Relaxed crystal structures

Bi3TeSe3 (P21/m), relaxed in r2SCAN+rVV10:
{"group": "P2_1/m", "cell": {"a": 9.175, "b": 4.136, "c": 11.905, "beta": 90.42}, "sites": [["Bi", "2e", 0.1138, 0.25, 0.1387], ["Bi", "2e", 0.6458, 0.25, 0.1451], ["Bi", "2e", 0.6553, 0.25, 0.6107], ["Te", "2e", 0.6237, 0.25, 0.8776], ["Se", "2e", 0.1238, 0.25, 0.8736], ["Se", "2e", 0.1274, 0.25, 0.375], ["Se", "2e", 0.5868, 0.25, 0.3757]]}

Ni3Bi2Se2 (R-3m), relaxed in r2SCAN+rVV10:
{"group": "R-3m", "cell": {"a": 5.761, "c": 13.605}, "sites": [["Ni", "9d", 0.5, 0, 0.5], ["Bi", "3a", 0, 0, 0], ["Bi", "3b", 0, 0, 0.5], ["Se", "6c", 0, 0, 0.2807]]}

CeBi3Se6 (P21/m), relaxed in r2SCAN+rVV10:
{"group": "P2_1/m", "cell": {"a": 12.187, "b": 4.143, "c": 12.091, "beta": 108.12}, "sites": [["Ce", "2e", 0.1906, 0.25, 0.0403], ["Bi", "2e", 0.3383, 0.25, 0.4407], ["Bi", "2e", 0.5966, 0.25, 0.1503], ["Bi", "2e", 0.9719, 0.25, 0.6908], ["Se", "2e", 0.1195, 0.25, 0.4756], ["Se", "2e", 0.2443, 0.25, 0.8023], ["Se", "2e", 0.5743, 0.25, 0.3973], ["Se", "2e", 0.6085, 0.25, 0.9235], ["Se", "2e", 0.7718, 0.25, 0.7537], ["Se", "2e", 0.9663, 0.25, 0.1095]]}

CeBi3Se6 (P21/m), relaxed in r2SCAN+rVV10:
{"group": "P2_1/m", "cell": {"a": 11.678, "b": 4.124, "c": 11.465, "beta": 91.77}, "sites": [["Ce", "2e", 0.6806, 0.75, 0.5106], ["Bi", "2e", 0.5308, 0.25, 0.1767], ["Bi", "2e", -0.0147, 0.25, 0.3165], ["Bi", "2e", 0.1676, 0.75, 0.0515], ["Se", "2e", 0.6307, 0.75, 0.0474], ["Se", "2e", 0.7256, 0.25, 0.323], ["Se", "2e", 0.458, 0.75, 0.3658], ["Se", "2e", 0.117, 0.75, 0.4436], ["Se", "2e", 0.2153, 0.25, 0.2135], ["Se", "2e", 0.945, 0.75, 0.1271]]}

Ba6Bi13Se26 (Pm), relaxed in r2SCAN+rVV10:
{"group": "Pm", "cell": {"a": 17.254, "b": 4.255, "c": 18.525, "beta": 90.67}, "sites": [["Ba", "1a", 0, 0, 0], ["Ba", "1a", 0.2171, 0, 0.83], ["Ba", "1a", 0.4837, 0, 0.9098], ["Ba", "1b", 0.2504, 0.5, 0.5165], ["Ba", "1b", 0.4759, 0.5, 0.3537], ["Ba", "1b", 0.9751, 0.5, 0.4407], ["Bi", "1a", 0.06, 0, 0.6478], ["Bi", "1a", 0.244, 0, 0.292], ["Bi", "1a", 0.4254, 0, 0.1301], ["Bi", "1a", 0.5651, 0, 0.5427], ["Bi", "1a", 0.7461, 0, 0.922], ["Bi", "1a", 0.8117, 0, 0.5837], ["Bi", "1a", 0.8329, 0, 0.2007], ["Bi", "1b", 0.0435, 0.5, 0.2177], ["Bi", "1b", 0.2261, 0.5, 0.0593], ["Bi", "1b", 0.4101, 0.5, 0.6954], ["Bi", "1b", 0.6378, 0.5, 0.1542], ["Bi", "1b", 0.6548, 0.5, 0.7404], ["Bi", "1b", 0.9072, 0.5, 0.7868], ["Se", "1a", 0.0104, 0, 0.8144], ["Se", "1a", 0.1054, 0, 0.5083], ["Se", "1a", 0.1301, 0, 0.1395], ["Se", "1a", 0.3098, 0, 0.6595], ["Se", "1a", 0.3139, 0, 1.0005], ["Se", "1a", 0.3405, 0, 0.4079], ["Se", "1a", 0.5402, 0, 0.7332], ["Se", "1a", 0.549, 0, 0.2307], ["Se", "1a", 0.6062, 0, 0.4086], ["Se", "1a", 0.7187, 0, 0.0793], ["Se", "1a", 0.7748, 0, 0.7668], ["Se", "1a", 0.8327, 0, 0.4468], ["Se", "1a", 0.967, 0, 0.2985], ["Se", "1b", 0.1298, 0.5, 0.9422], ["Se", "1b", 0.1547, 0.5, 0.3493], ["Se", "1b", 0.1603, 0.5, 0.689], ["Se", "1b", 0.3412, 0.5, 0.2102], ["Se", "1b", 0.3627, 0.5, 0.8375], ["Se", "1b", 0.4555, 0.5, 0.5356], ["Se", "1b", 0.5002, 0.5, 0.0495], ["Se", "1b", 0.6334, 0.5, 0.8981], ["Se", "1b", 0.6913, 0.5, 0.5879], ["Se", "1b", 0.7505, 0.5, 0.2699], ["Se", "1b", 0.8653, 0.5, 0.9337], ["Se", "1b", 0.924, 0.5, 0.1167], ["Se", "1b", 0.9307, 0.5, 0.6217]]}

Sc2BiSe (P-6m2), relaxed in r2SCAN+rVV10:
{"group": "P-6m2", "cell": {"a": 4.027, "c": 6.795}, "sites": [["Sc", "2g", 0, 0, 0.2632], ["Bi", "1c", "1/3", "2/3", 0], ["Se", "1f", "2/3", "1/3", 0.5]]}
